Relaxed structures: Imma Zn2SnO4(101) [spinel (111)] on R3m MoS2(0001)

2 cells of Zn2SnO4(101) on 8 of MoS2(0001), with [1-1-1] along [1-210]; the film is strained by +4.6% and +1.9% in the plane and −2.5% along its normal. The learned potential PET-MAD placed the film on the substrate, for up to three pairs of terminations. DFT then relaxed up to 6 Å on each side of the interface, with the rest of the substrate held and the rest of the film rigid, and the same atoms of each slab alone.

The strained slab of Imma Zn2SnO4(101) [spinel (111)] alone (80 O, 20 Sn and 40 Zn atoms), relaxed in r2SCAN+rVV10:
140
Lattice="6.3551 0 0 0 11.0074 0 0 0 35.84" pbc="T T F"
Zn 4.781 6.404 6.622
Zn 3.104 3.635 6.737
O 3.107 5.556 6.748
O 0.074 5.471 6.838
O 4.745 8.277 6.823
Zn 0.039 9.252 6.797
O 0.022 0.097 6.928
O 1.482 2.737 6.863
O 4.788 2.758 6.865
O 1.68 8.221 6.876
O 3.292 10.969 6.9
Zn 1.664 0.918 7.692
Sn 6.35 3.641 7.841
Sn 1.608 6.429 7.835
Sn 4.811 0.922 7.881
Sn 3.229 9.193 7.874
O 1.603 4.638 9.003
O 3.249 1.679 9.064
O 6.238 1.94 9.073
O 3.089 7.382 9.124
O 1.793 10.071 9.091
O 4.713 10.104 9.11
O 4.971 4.578 9.166
O 0.176 7.221 9.174
Zn 4.756 6.491 9.377
Zn 3.321 3.524 9.659
Zn 0.115 9.235 9.656
Zn 3.125 0.051 10.295
Zn 0.376 5.274 10.377
Zn 6.17 1.903 11.034
Zn 2.861 7.554 11.141
O 1.565 0.941 11.644
O 4.743 6.445 11.644
O 4.507 0.954 11.668
O 3.141 3.7 11.652
O 6.203 3.889 11.669
O 1.329 6.458 11.668
O 6.319 9.203 11.652
O 3.025 9.393 11.669
Sn 3.058 1.912 12.78
Zn 1.471 4.665 12.774
Sn 4.648 4.665 12.779
Sn 6.236 7.416 12.78
Sn 1.471 10.168 12.779
Zn 4.649 10.168 12.774
O 2.976 0.126 13.906
O 1.608 2.873 13.886
O 4.552 2.885 13.913
O 3.092 5.442 13.885
O 6.153 5.63 13.906
O 1.374 8.389 13.913
O 4.786 8.377 13.886
O 6.27 10.946 13.885
Zn 6.312 1.869 14.449
Zn 3.135 7.373 14.449
Zn 3.007 3.779 15.177
Zn 6.185 9.282 15.177
Zn 2.886 0.178 15.907
Zn 6.064 5.682 15.907
O 1.469 4.666 16.442
O 4.646 10.17 16.442
O 6.222 1.921 16.451
O 2.929 2.111 16.467
O 4.411 4.679 16.467
O 3.045 7.425 16.451
O 6.106 7.614 16.467
O 1.233 10.183 16.467
Sn 6.14 0.133 17.578
Sn 1.374 2.886 17.577
Zn 4.552 2.886 17.572
Sn 2.962 5.637 17.578
Zn 1.375 8.389 17.572
Sn 4.552 8.389 17.577
O 1.278 1.106 18.712
O 4.689 1.094 18.684
O 6.173 3.663 18.684
O 2.879 3.851 18.704
O 1.512 6.598 18.684
O 4.455 6.61 18.712
O 2.996 9.167 18.684
O 6.057 9.355 18.704
Zn 3.038 0.09 19.247
Zn 6.216 5.594 19.247
Zn 6.088 2 19.975
Zn 2.911 7.503 19.975
Zn 2.79 3.903 20.705
Zn 5.967 9.406 20.705
O 2.948 0.142 21.249
O 4.55 2.887 21.241
O 6.126 5.646 21.249
O 1.373 8.391 21.241
O 6.01 0.332 21.265
O 1.137 2.9 21.265
O 2.833 5.835 21.265
O 4.314 8.404 21.265
Zn 1.278 1.107 22.371
Sn 4.455 1.107 22.375
Sn 6.043 3.858 22.376
Sn 1.278 6.611 22.375
Zn 4.456 6.61 22.371
Sn 2.866 9.362 22.376
O 2.899 1.884 23.482
O 5.96 2.072 23.503
O 1.181 4.831 23.51
O 4.593 4.819 23.483
O 6.077 7.388 23.482
O 2.783 7.576 23.503
O 1.416 10.322 23.483
O 4.359 10.335 23.51
Zn 2.942 3.815 24.046
Zn 6.119 9.319 24.046
Zn 2.833 0.168 24.814
Zn 5.936 5.794 24.764
Zn 5.875 2.043 25.46
Zn 2.687 7.683 25.48
O 1.237 1.13 26.008
O 4.199 1.191 26.029
O 5.861 3.965 26.036
O 1.047 6.648 26.011
O 4.416 6.6 26.016
O 2.784 3.903 26.138
O 6.053 9.335 26.06
O 2.712 9.569 26.076
Zn 1.104 4.869 26.963
Sn 2.724 2.016 27.144
Sn 4.395 4.865 27.162
Sn 5.957 7.597 27.253
Sn 1.132 10.321 27.25
Zn 4.297 10.301 27.416
O 5.962 5.724 28.142
O 5.918 0.199 28.194
O 2.667 0.298 28.214
O 1.136 8.507 28.292
O 4.453 8.479 28.256
Zn 5.872 2.045 28.397
O 1.246 2.973 28.387
O 4.167 3.098 28.415
O 2.895 5.671 28.425
Zn 2.809 7.637 28.42
Zn 2.525 4.036 29.232
